Relaxed structures from a DFT study of these cases:
- a Se vacancy with added N near the interface of amorphous HfO2 on monolayer WSe2
- a Se vacancy near the interface of amorphous HfO2 on monolayer WSe2

They can include metastable forms and reference structures, such as a clean host or a free molecule. Learned potentials proposed many of the starting structures, and made any amorphous part.

A periodic cell (H8Hf50NO104Se31W16, net moment 1 μB), relaxed in r2SCAN+rVV10:
210
Lattice="13.1978 0 0 0 11.4296 0 0 0 20.1295" pbc="T T T"
Se 5.273 0.663 1.331
Se 8.617 0.63 1.538
Se 6.932 3.493 1.512
Se 5.244 6.348 1.544
Se 8.605 6.378 1.539
Se 6.968 9.24 1.544
Se 1.96 0.623 1.612
Se 11.899 0.644 1.606
Se 0.332 3.494 1.588
Se 3.605 3.46 1.587
Se 10.285 3.493 1.553
Se 1.973 6.353 1.607
Se 11.911 6.352 1.592
Se 0.337 9.211 1.608
Se 10.27 9.226 1.585
Se 3.594 9.251 1.596
W 6.84 11.2 3.147
W 5.294 2.43 3.164
W 8.602 2.549 3.178
W 3.625 5.376 3.231
W 6.935 5.405 3.171
W 10.243 5.396 3.22
W 5.283 8.283 3.181
W 8.598 8.28 3.217
W 3.753 11.194 3.206
W 1.969 2.529 3.264
W 11.886 2.546 3.267
W 0.33 5.391 3.268
W 1.99 8.261 3.269
W 11.89 8.253 3.265
W 0.33 11.109 3.289
W 10.236 11.125 3.253
N 5.302 0.656 4.106
Se 6.934 3.463 4.806
Se 5.293 6.364 4.82
Se 6.906 9.287 4.841
Se 2.056 0.621 4.917
Se 11.87 0.648 4.946
Se 8.506 0.661 4.861
Se 3.674 3.427 4.881
Se 0.33 3.496 4.941
Se 10.205 3.501 4.895
Se 1.99 6.339 4.914
Se 11.867 6.341 4.93
Se 8.565 6.35 4.855
Se 0.343 9.198 4.947
Se 10.221 9.217 4.92
Se 3.69 9.269 4.885
H 5.804 6.72 7.044
H 2.815 5.702 7.209
O 5.483 3.449 7.28
H 8.506 7.043 7.313
H 0.393 0.376 7.524
O 3.544 6.106 7.7
O 0.153 10.877 7.697
O 0.973 2.102 7.76
O 11.012 2.511 7.827
O 6.133 6.351 7.877
O 8.425 7.729 7.99
Hf 5.993 1.767 8.155
O 2.852 9.399 8.181
O 4.058 0.982 8.258
O 7.997 1.379 8.476
O 13.133 5.063 8.482
O 1.067 7.692 8.542
Hf 12.723 3.187 8.617
Hf 5.012 4.743 8.721
O 11.963 8.659 8.907
O 10.711 6.404 9.033
O 6.058 11.16 8.951
Hf 2.425 1.906 9.072
O 3.196 3.812 9.131
Hf 3.012 7.545 9.123
Hf 0.676 9.675 9.104
Hf 10.037 8.27 9.306
O 5.029 8.543 9.341
Hf 4.1 10.498 9.275
Hf 9.964 2.03 9.361
Hf 6.855 7.495 9.473
O 8.801 3.756 9.609
Hf 12.765 6.71 9.56
O 5.821 2.93 9.739
O 9.902 11.222 9.719
O 8.137 9.205 9.85
O 2.121 11.411 9.78
Hf 7.841 11.233 9.887
O 0.87 2.936 10.23
O 6.509 5.503 10.162
O 4.087 6.051 10.22
O 11.783 1.345 10.282
O 11.331 3.654 10.323
Hf 9.95 5.197 10.603
O 1.65 6.258 10.605
O 2.275 9.051 10.615
O 8.815 7.034 10.723
O 13.085 10.589 10.921
Hf 7.344 3.327 11.033
Hf 2.384 4.38 10.994
O 8.408 1.454 11.104
O 3.2 2.106 11.109
O 13.139 8.038 11.197
O 10.512 8.983 11.216
O 4.288 10.776 11.347
O 11.601 6.076 11.402
Hf 11.192 11.109 11.351
O 6.407 7.849 11.575
O 7.077 10.504 11.683
Hf 12.663 2.658 11.811
Hf 1.733 11.013 11.822
Hf 5.251 6.071 11.892
O 8.893 4.342 12.127
Hf 1.733 7.755 12.135
Hf 8.463 8.746 12.067
O 6.305 1.916 12.299
Hf 4.401 1.301 12.429
O 0.9 4.25 12.383
O 3.787 4.674 12.383
O 3.835 7.811 12.446
O 6.374 4.459 12.503
Hf 5.287 9.374 12.591
O 11.278 1.245 12.744
O 0.782 1.254 12.651
Hf 11.711 7.665 12.661
O 9.383 10.668 12.874
Hf 7.653 0.524 13.126
O 1.382 9.515 13.159
O 11.805 3.717 13.347
O 2.968 0.172 13.362
O 9.752 8.05 13.501
O 0.451 7.122 13.615
O 5.616 11.3 13.615
O 7.155 8.937 13.699
O 11.916 9.543 13.663
O 8.569 2.254 13.798
Hf 7.861 4.228 13.938
O 3.697 2.483 13.99
Hf 0.06 5.059 14.138
O 7.993 6.23 14.088
O 5.233 6.305 14.057
O 11.458 6.201 14.156
Hf 10.548 2.407 14.25
Hf 4.269 4.368 14.436
Hf 1.883 1.533 14.466
O 2.664 5.611 14.576
O 4.799 9.003 14.613
O 0.705 3.136 14.839
Hf 10.233 10.04 14.785
O 6.234 3.876 15.06
O 9.62 4.265 15.141
Hf 6.645 7.536 15.081
Hf 0.342 9.403 15.054
O 7.72 11.345 15.108
Hf 9.764 6.495 15.156
O 10.239 0.655 15.293
Hf 3.497 7.3 15.254
O 1.217 11.245 15.438
Hf 5.635 10.731 15.551
O 2.066 8.607 15.783
O 10.165 8.351 15.937
O 11.935 10.302 16.036
O 11.515 2.599 16.101
O 13.162 5.19 16.161
O 7.953 6.83 16.433
O 5.193 7.108 16.401
O 2.293 2.08 16.479
O 4.22 3.995 16.53
O 6.077 1.132 16.629
O 6.693 9.332 16.566
O 12.896 8.01 16.828
O 4.012 11.071 16.79
Hf 8.314 0.776 16.933
O 8.136 2.861 16.86
Hf 0.25 3.218 16.901
Hf 11.408 0.578 17.137
Hf 6.198 3.387 17.056
O 10.213 5.841 17.099
O 2.95 6.582 17.069
O 9.617 10.602 17.156
Hf 10.102 3.726 17.26
Hf 1.954 0.141 17.404
O 0.092 1.186 17.599
Hf 1.689 8.005 17.836
Hf 10.818 8.907 17.792
Hf 12.382 6.124 17.91
O 9.971 1.686 17.99
O 6.455 5.127 18.035
Hf 3.216 3.113 18.088
O 11.906 4.098 18.17
Hf 4.741 6.466 18.22
Hf 8.174 6.421 18.316
O 1.395 9.949 18.32
Hf 5.089 0.493 18.414
O 1.421 3.765 18.379
O 7.314 0.042 18.527
Hf 7.095 9.416 18.523
O 5.23 2.578 18.64
O 8.881 8.357 18.59
O 11.737 10.551 18.711
O 3.119 1.121 18.782
O 9.009 4.564 18.925
O 0.815 6.61 18.886
O 11.295 7.42 18.945
O 6.467 7.484 18.896
O 3.608 8.067 18.931
H 12.678 10.431 18.938
O 3.624 4.971 19.14
H 4.122 8.902 19.132
O 5.26 10.054 19.1
H 2.702 5.289 19.231
H 8.476 3.973 19.474

A periodic cell (H8Hf50NO104Se31W16, charge +1), relaxed in r2SCAN+rVV10:
210
Lattice="13.1978 0 0 0 11.4296 0 0 0 20.1295" pbc="T T T"
Se 5.275 0.657 1.331
Se 8.615 0.631 1.545
Se 6.936 3.49 1.521
Se 8.61 6.375 1.548
Se 1.958 0.624 1.621
Se 11.895 0.648 1.607
Se 0.327 3.496 1.587
Se 3.603 3.456 1.593
Se 10.286 3.498 1.552
Se 1.97 6.345 1.607
Se 5.247 6.335 1.552
Se 11.909 6.357 1.591
Se 0.338 9.214 1.611
Se 3.599 9.237 1.604
Se 6.963 9.226 1.556
Se 10.265 9.225 1.589
W 5.294 2.431 3.173
W 8.609 2.552 3.184
W 3.618 5.366 3.235
W 6.94 5.398 3.177
W 10.248 5.396 3.225
W 5.283 8.265 3.191
W 8.595 8.275 3.225
W 3.753 11.187 3.217
W 6.841 11.191 3.155
W 1.961 2.533 3.269
W 11.883 2.55 3.269
W 0.325 5.394 3.268
W 1.991 8.248 3.269
W 11.89 8.257 3.267
W 0.325 11.116 3.292
W 10.237 11.131 3.255
N 5.296 0.65 4.07
Se 6.941 3.464 4.807
Se 5.29 6.344 4.827
Se 6.905 9.272 4.846
Se 2.042 0.625 4.916
Se 8.514 0.664 4.861
Se 11.867 0.654 4.949
Se 3.666 3.425 4.886
Se 0.323 3.502 4.944
Se 10.211 3.505 4.904
Se 1.984 6.332 4.918
Se 8.571 6.346 4.86
Se 11.868 6.345 4.935
Se 0.345 9.2 4.947
Se 3.684 9.249 4.883
Se 10.222 9.22 4.922
H 5.744 6.771 7.069
O 5.493 3.451 7.271
H 2.75 5.629 7.337
H 8.515 7.004 7.342
H 0.398 0.376 7.535
O 0.97 2.104 7.75
O 3.524 6.093 7.686
O 0.162 10.87 7.672
O 11.015 2.511 7.818
O 6.108 6.371 7.87
O 8.426 7.717 7.989
O 4.054 0.985 8.245
Hf 5.989 1.773 8.168
O 2.862 9.397 8.163
O 7.995 1.381 8.467
O 13.139 5.067 8.46
O 1.068 7.696 8.535
Hf 12.722 3.193 8.617
Hf 5.011 4.748 8.717
O 11.963 8.66 8.899
O 6.055 11.164 8.949
O 10.713 6.405 9.026
Hf 2.423 1.909 9.068
O 3.193 3.817 9.118
Hf 3.014 7.55 9.123
Hf 0.671 9.676 9.1
Hf 10.038 8.271 9.308
O 5.027 8.545 9.34
Hf 4.097 10.501 9.269
Hf 9.966 2.032 9.359
Hf 6.854 7.5 9.476
O 8.804 3.759 9.603
Hf 12.767 6.71 9.554
O 5.814 2.941 9.742
O 9.903 11.225 9.715
O 8.138 9.206 9.84
O 2.119 11.412 9.767
Hf 7.844 11.234 9.882
O 6.512 5.509 10.149
O 0.871 2.94 10.225
O 4.086 6.045 10.216
O 11.78 1.351 10.284
O 11.337 3.66 10.314
Hf 9.953 5.2 10.601
O 1.65 6.26 10.596
O 2.279 9.052 10.601
O 8.819 7.037 10.723
O 13.088 10.594 10.913
Hf 7.349 3.332 11.029
Hf 2.385 4.383 10.993
O 8.411 1.457 11.096
O 3.2 2.107 11.1
O 13.14 8.043 11.188
O 10.514 8.986 11.213
O 4.282 10.781 11.341
O 11.605 6.08 11.396
Hf 11.194 11.112 11.351
O 6.408 7.851 11.571
O 7.08 10.506 11.676
Hf 12.664 2.664 11.812
Hf 1.738 11.023 11.814
Hf 5.25 6.072 11.889
O 8.898 4.34 12.123
Hf 1.732 7.76 12.127
Hf 8.464 8.749 12.066
O 6.309 1.921 12.293
Hf 4.404 1.308 12.424
O 0.902 4.256 12.381
O 3.788 4.675 12.383
O 3.834 7.811 12.433
O 6.381 4.466 12.496
O 0.786 1.261 12.648
Hf 5.284 9.377 12.581
O 11.283 1.246 12.748
Hf 11.713 7.668 12.656
O 9.384 10.671 12.871
Hf 7.656 0.527 13.12
O 1.386 9.524 13.15
O 2.97 0.179 13.358
O 11.81 3.719 13.351
O 9.755 8.055 13.502
O 0.454 7.131 13.613
O 5.617 11.304 13.603
O 7.151 8.94 13.694
O 11.917 9.55 13.653
O 8.573 2.255 13.798
Hf 7.864 4.229 13.934
O 3.7 2.488 13.988
Hf 0.065 5.065 14.141
O 7.998 6.232 14.082
O 5.23 6.307 14.052
O 11.463 6.206 14.155
Hf 10.552 2.407 14.251
Hf 4.267 4.373 14.435
Hf 1.886 1.539 14.462
O 2.66 5.616 14.579
O 4.792 9.006 14.604
O 0.712 3.144 14.845
Hf 10.237 10.04 14.78
Hf 0.348 9.414 15.038
O 6.235 3.88 15.056
O 9.623 4.267 15.143
Hf 6.642 7.533 15.067
O 7.72 11.341 15.102
Hf 9.767 6.497 15.152
O 10.23 0.657 15.303
Hf 3.491 7.306 15.254
O 1.222 11.247 15.435
Hf 5.637 10.732 15.535
O 2.054 8.605 15.79
O 10.167 8.352 15.936
O 11.94 10.305 16.03
O 11.519 2.598 16.104
O 13.161 5.194 16.169
O 7.949 6.834 16.424
O 5.191 7.112 16.396
O 2.3 2.078 16.481
O 4.223 4.002 16.533
O 6.079 1.134 16.617
O 6.69 9.329 16.552
O 4.017 11.066 16.786
Hf 8.323 0.774 16.922
O 8.139 2.861 16.865
Hf 0.251 3.222 16.903
O 12.881 8.011 16.856
Hf 6.199 3.382 17.048
Hf 11.411 0.575 17.139
O 10.206 5.846 17.107
O 2.948 6.587 17.074
O 9.623 10.597 17.167
Hf 10.105 3.724 17.259
Hf 1.954 0.139 17.401
O 0.097 1.184 17.601
Hf 1.683 8.005 17.843
Hf 10.831 8.901 17.788
Hf 12.378 6.125 17.922
O 9.976 1.685 17.994
O 6.458 5.122 18.035
Hf 3.219 3.107 18.083
O 11.905 4.098 18.178
Hf 4.744 6.46 18.21
Hf 8.179 6.417 18.299
O 1.401 9.95 18.334
Hf 5.091 0.486 18.394
O 1.425 3.756 18.389
O 7.315 0.036 18.516
Hf 7.098 9.41 18.496
O 5.233 2.568 18.64
O 8.88 8.352 18.597
O 11.753 10.544 18.713
O 3.123 1.113 18.785
O 9.009 4.561 18.933
O 0.814 6.61 18.905
O 6.466 7.48 18.898
H 12.702 10.419 18.908
O 11.289 7.418 18.964
O 3.609 8.055 18.955
O 3.625 4.967 19.148
H 4.129 8.891 19.134
O 5.271 10.054 19.114
H 2.699 5.282 19.21
H 8.443 3.96 19.434

A periodic cell (H8Hf50NO104Se31W16, charge -3), relaxed in r2SCAN+rVV10:
210
Lattice="13.1978 0 0 0 11.4296 0 0 0 20.1295" pbc="T T T"
Se 5.257 0.67 1.32
Se 8.589 6.382 1.298
Se 8.614 0.644 1.518
Se 6.914 3.526 1.526
Se 6.98 9.242 1.548
Se 1.956 0.593 1.631
Se 11.909 0.631 1.605
Se 0.337 3.48 1.597
Se 3.579 3.452 1.583
Se 10.278 3.506 1.57
Se 5.243 6.313 1.566
Se 11.879 6.318 1.615
Se 1.962 6.363 1.596
Se 0.317 9.192 1.616
Se 3.578 9.243 1.601
Se 10.232 9.219 1.62
W 6.84 11.245 3.134
W 5.239 2.414 3.152
W 8.586 2.538 3.171
W 3.56 5.352 3.237
W 7.101 5.507 3.158
W 10.07 5.473 3.204
W 8.575 8.07 3.194
W 5.269 8.277 3.172
W 3.767 11.178 3.209
W 1.967 2.512 3.274
W 11.91 2.521 3.268
W 0.36 5.369 3.274
W 11.878 8.236 3.267
W 1.973 8.256 3.281
W 0.312 11.082 3.303
W 10.226 11.18 3.252
N 5.302 0.65 4.155
Se 6.907 3.493 4.765
Se 5.315 6.335 4.786
Se 6.934 9.277 4.791
Se 2.069 0.588 4.92
Se 8.478 0.671 4.869
Se 3.67 3.407 4.892
Se 0.328 3.482 4.949
Se 10.192 3.527 4.854
Se 1.983 6.345 4.948
Se 11.822 6.304 4.897
Se 10.165 9.203 4.872
Se 3.701 9.262 4.894
Se 11.861 0.64 4.966
Se 8.56 6.348 5.04
Se 0.314 9.174 4.955
H 3.061 5.937 6.941
H 5.95 6.658 6.995
O 5.495 3.467 7.294
H 8.522 7.163 7.266
H 0.436 0.353 7.468
O 3.582 6.125 7.742
O 0.185 10.879 7.723
O 1.015 2.081 7.765
O 11.002 2.562 7.811
O 6.198 6.354 7.888
O 8.457 7.769 8.029
Hf 6.031 1.773 8.107
O 2.873 9.397 8.214
O 4.103 0.98 8.274
O 8.025 1.396 8.49
Hf 12.748 3.143 8.59
O 13.145 5.033 8.553
O 1.087 7.685 8.556
Hf 5.048 4.756 8.714
O 11.989 8.667 8.932
O 6.093 11.165 8.96
Hf 2.464 1.902 9.072
O 3.245 3.801 9.147
O 10.742 6.404 9.071
Hf 3.031 7.536 9.13
Hf 0.714 9.673 9.103
Hf 9.981 2.06 9.339
Hf 10.07 8.268 9.327
Hf 4.135 10.5 9.289
O 5.065 8.551 9.372
Hf 6.89 7.507 9.479
O 8.816 3.777 9.631
Hf 12.796 6.701 9.58
O 5.873 2.925 9.726
O 9.92 11.263 9.7
O 2.162 11.411 9.798
O 8.18 9.225 9.901
Hf 7.856 11.254 9.905
O 11.888 1.35 10.14
O 0.919 2.943 10.215
O 6.529 5.526 10.18
O 4.102 6.049 10.235
O 11.332 3.634 10.338
Hf 9.977 5.197 10.638
O 1.672 6.255 10.615
O 2.292 9.048 10.639
O 8.857 7.043 10.758
O 13.115 10.579 10.918
Hf 7.357 3.331 11.043
Hf 2.427 4.384 10.982
O 8.401 1.463 11.12
O 3.235 2.106 11.12
O 13.16 8.028 11.219
O 10.549 9.014 11.241
Hf 11.236 11.152 11.268
O 11.635 6.058 11.435
O 4.309 10.773 11.364
O 6.445 7.857 11.605
O 7.079 10.519 11.704
Hf 12.708 2.67 11.761
Hf 1.759 10.979 11.841
Hf 5.282 6.083 11.906
Hf 8.495 8.777 12.092
O 8.92 4.335 12.16
Hf 1.763 7.748 12.156
O 6.314 1.939 12.347
O 0.939 4.229 12.373
O 3.83 4.661 12.38
Hf 4.412 1.3 12.454
O 6.416 4.481 12.509
O 3.868 7.809 12.469
O 0.778 1.228 12.639
O 11.242 1.32 12.566
Hf 5.325 9.383 12.615
Hf 11.742 7.66 12.687
O 9.379 10.661 12.907
Hf 7.659 0.528 13.164
O 1.412 9.487 13.171
O 11.823 3.724 13.301
O 2.975 0.165 13.377
O 9.781 8.068 13.541
O 0.47 7.079 13.6
O 5.613 11.296 13.637
O 7.205 8.955 13.735
O 8.618 2.243 13.825
O 11.987 9.476 13.767
O 3.687 2.479 14.004
Hf 7.874 4.216 13.968
Hf 0.067 5.043 14.114
O 8.003 6.219 14.145
O 5.264 6.301 14.076
Hf 10.599 2.399 14.195
O 11.461 6.198 14.176
Hf 4.263 4.365 14.437
Hf 1.864 1.513 14.477
O 2.673 5.619 14.539
O 4.853 9.004 14.626
O 0.671 3.096 14.809
Hf 10.277 9.973 14.801
O 10.641 0.557 15.037
O 7.666 0.048 15.146
O 6.221 3.852 15.055
O 9.636 4.265 15.15
Hf 6.67 7.561 15.131
Hf 9.772 6.489 15.205
Hf 3.542 7.301 15.237
Hf 0.376 9.326 15.153
O 1.174 11.252 15.45
Hf 5.601 10.758 15.602
O 2.224 8.683 15.755
O 10.203 8.308 16.017
O 11.485 2.608 16.081
O 13.168 5.137 16.117
O 11.966 10.14 16.243
O 5.209 7.125 16.423
O 2.261 2.092 16.476
O 4.197 4.003 16.53
O 7.961 6.877 16.493
O 13.165 7.817 16.61
O 6.656 9.395 16.639
O 6.027 1.144 16.716
O 8.083 2.867 16.839
O 3.971 11.112 16.796
Hf 0.223 3.205 16.892
O 9.551 10.67 16.862
Hf 11.405 0.58 17.023
Hf 8.211 0.786 17.036
O 2.966 6.535 17.022
Hf 6.157 3.385 17.068
O 10.198 5.831 17.128
Hf 10.081 3.727 17.248
Hf 1.907 0.132 17.415
O 0.049 1.179 17.593
Hf 12.4 6.158 17.817
Hf 1.724 7.957 17.803
O 9.928 1.66 17.892
Hf 10.597 9.019 17.898
O 6.441 5.126 18.029
Hf 3.168 3.125 18.101
O 11.894 4.114 18.121
Hf 4.711 6.431 18.231
O 1.412 9.896 18.233
O 1.372 3.761 18.373
Hf 8.12 6.398 18.402
Hf 5.014 0.526 18.494
O 7.272 0.026 18.62
O 8.791 8.425 18.626
O 5.174 2.612 18.657
Hf 6.946 9.405 18.663
O 3.058 1.14 18.791
O 0.803 6.58 18.841
O 11.391 7.55 18.808
O 11.344 10.74 18.765
O 8.968 4.517 18.889
O 6.405 7.46 18.909
O 3.593 8.016 18.922
O 3.578 4.961 19.137
O 5.12 10.061 19.098
H 4.057 8.862 19.173
H 2.677 5.292 19.327
H 8.534 3.962 19.555
H 11.865 10.894 19.564

A periodic cell (H8Hf50NO104Se31W16, charge -2, net moment 1 μB), relaxed in r2SCAN+rVV10:
210
Lattice="13.1978 0 0 0 11.4296 0 0 0 20.1295" pbc="T T T"
Se 5.229 0.699 1.319
Se 8.589 0.659 1.534
Se 6.889 3.528 1.514
Se 5.206 6.38 1.55
Se 8.575 6.382 1.46
Se 1.925 0.647 1.624
Se 11.888 0.674 1.599
Se 0.303 3.521 1.609
Se 3.566 3.492 1.595
Se 10.252 3.51 1.564
Se 1.944 6.39 1.613
Se 11.875 6.371 1.6
Se 0.294 9.237 1.615
Se 3.547 9.286 1.596
Se 6.946 9.286 1.55
Se 10.219 9.258 1.616
W 6.791 11.269 3.142
W 5.241 2.444 3.159
W 8.56 2.568 3.176
W 3.586 5.41 3.239
W 10.174 5.43 3.214
W 6.944 5.465 3.164
W 8.546 8.204 3.206
W 5.242 8.324 3.175
W 3.73 11.225 3.2
W 1.944 2.556 3.277
W 11.856 2.553 3.277
W 0.31 5.425 3.279
W 1.947 8.295 3.277
W 11.855 8.271 3.269
W 0.288 11.129 3.301
W 10.227 11.2 3.257
N 5.269 0.69 4.153
Se 6.885 3.496 4.788
Se 5.275 6.407 4.813
Se 6.889 9.328 4.813
Se 2.042 0.635 4.92
Se 8.46 0.685 4.864
Se 0.298 3.523 4.948
Se 3.654 3.458 4.889
Se 10.161 3.526 4.883
Se 1.967 6.379 4.93
Se 8.536 6.354 4.908
Se 11.82 6.36 4.924
Se 10.159 9.243 4.888
Se 3.663 9.314 4.889
Se 11.85 0.673 4.975
Se 0.297 9.219 4.952
H 3.006 5.859 6.992
H 5.91 6.674 7.02
O 5.496 3.446 7.296
H 8.529 7.109 7.285
H 0.436 0.35 7.487
O 3.586 6.109 7.729
O 0.185 10.87 7.723
O 1.014 2.077 7.764
O 11.009 2.543 7.813
O 6.197 6.338 7.887
O 8.46 7.744 8.016
Hf 6.027 1.758 8.129
O 2.878 9.387 8.206
O 4.099 0.967 8.274
O 8.026 1.382 8.492
O 13.149 5.028 8.533
O 1.092 7.675 8.55
Hf 12.749 3.141 8.596
Hf 5.048 4.74 8.719
O 11.992 8.652 8.926
O 6.093 11.154 8.966
Hf 2.462 1.891 9.074
O 3.243 3.792 9.144
O 10.742 6.392 9.063
Hf 3.035 7.526 9.124
Hf 0.714 9.661 9.105
Hf 9.985 2.043 9.345
Hf 10.073 8.257 9.322
Hf 4.134 10.487 9.289
O 5.068 8.537 9.363
Hf 6.891 7.495 9.48
O 8.82 3.763 9.629
Hf 12.8 6.691 9.574
O 5.868 2.917 9.735
O 9.925 11.244 9.705
O 2.162 11.399 9.797
O 8.18 9.209 9.886
Hf 7.863 11.239 9.905
O 11.877 1.339 10.166
O 0.916 2.932 10.218
O 6.534 5.512 10.179
O 4.109 6.041 10.23
O 11.339 3.628 10.336
Hf 9.98 5.187 10.633
O 1.676 6.242 10.61
O 2.303 9.035 10.631
O 8.859 7.032 10.752
O 13.117 10.569 10.921
Hf 7.365 3.319 11.046
Hf 2.427 4.371 10.985
O 8.415 1.451 11.12
O 3.238 2.098 11.12
O 13.168 8.02 11.211
O 10.552 8.996 11.235
Hf 11.236 11.135 11.285
O 11.638 6.052 11.427
O 4.316 10.764 11.363
O 6.448 7.848 11.601
O 7.092 10.505 11.704
Hf 12.706 2.658 11.771
Hf 1.763 10.974 11.839
Hf 5.284 6.072 11.903
Hf 1.77 7.737 12.149
Hf 8.501 8.762 12.088
O 8.922 4.328 12.156
O 6.324 1.922 12.342
O 0.94 4.222 12.375
O 3.829 4.658 12.381
Hf 4.419 1.292 12.451
O 6.413 4.466 12.511
O 3.874 7.801 12.468
O 0.788 1.222 12.639
O 11.259 1.298 12.602
Hf 5.33 9.375 12.611
Hf 11.749 7.653 12.676
O 9.393 10.652 12.899
Hf 7.671 0.517 13.163
O 1.42 9.478 13.167
O 11.825 3.717 13.308
O 2.984 0.158 13.375
O 9.79 8.056 13.535
O 0.476 7.082 13.603
O 5.627 11.289 13.637
O 7.211 8.945 13.732
O 11.985 9.484 13.74
O 8.614 2.239 13.826
O 3.696 2.473 14.002
Hf 7.876 4.211 13.964
Hf 0.074 5.036 14.115
O 8.01 6.215 14.135
O 5.269 6.296 14.074
Hf 10.596 2.395 14.207
O 11.472 6.191 14.171
Hf 4.27 4.359 14.437
Hf 1.873 1.507 14.471
O 2.68 5.616 14.544
O 4.861 8.996 14.625
O 0.678 3.09 14.812
Hf 10.288 9.97 14.793
O 10.566 0.563 15.084
O 6.23 3.85 15.062
Hf 6.671 7.547 15.116
Hf 0.382 9.321 15.131
O 7.69 0.02 15.152
O 9.637 4.258 15.153
Hf 9.783 6.479 15.191
Hf 3.542 7.301 15.238
O 1.184 11.242 15.443
Hf 5.62 10.748 15.595
O 2.222 8.685 15.765
O 10.187 8.307 16.008
O 11.492 2.601 16.089
O 13.177 5.131 16.12
O 11.963 10.145 16.2
O 5.213 7.12 16.421
O 2.269 2.082 16.476
O 4.202 4 16.531
O 7.959 6.85 16.485
O 13.155 7.828 16.619
O 6.67 9.378 16.635
O 6.039 1.142 16.705
O 3.987 11.097 16.796
O 8.097 2.87 16.871
Hf 0.23 3.195 16.891
O 9.565 10.66 16.949
Hf 11.406 0.567 17.043
Hf 8.228 0.787 17.035
O 2.966 6.542 17.027
Hf 6.162 3.381 17.069
O 10.214 5.83 17.119
Hf 10.093 3.726 17.257
Hf 1.92 0.122 17.404
O 0.061 1.165 17.59
Hf 12.411 6.15 17.817
Hf 1.723 7.967 17.806
O 9.945 1.657 17.918
Hf 10.61 8.995 17.883
O 6.44 5.122 18.039
Hf 3.174 3.117 18.096
O 11.903 4.111 18.13
Hf 4.71 6.431 18.225
O 1.387 9.906 18.256
O 1.379 3.751 18.377
Hf 8.119 6.402 18.375
Hf 5.023 0.519 18.48
O 7.274 0.026 18.615
O 8.802 8.399 18.646
Hf 6.962 9.405 18.643
O 5.18 2.603 18.658
O 3.066 1.129 18.786
O 0.812 6.584 18.846
O 11.394 7.531 18.822
O 11.461 10.68 18.77
O 8.988 4.55 18.912
O 6.416 7.456 18.923
O 3.599 8.021 18.927
O 3.577 4.963 19.135
O 5.142 10.056 19.106
H 4.072 8.864 19.171
H 2.667 5.29 19.291
H 12.294 10.612 19.257
H 8.525 3.98 19.544
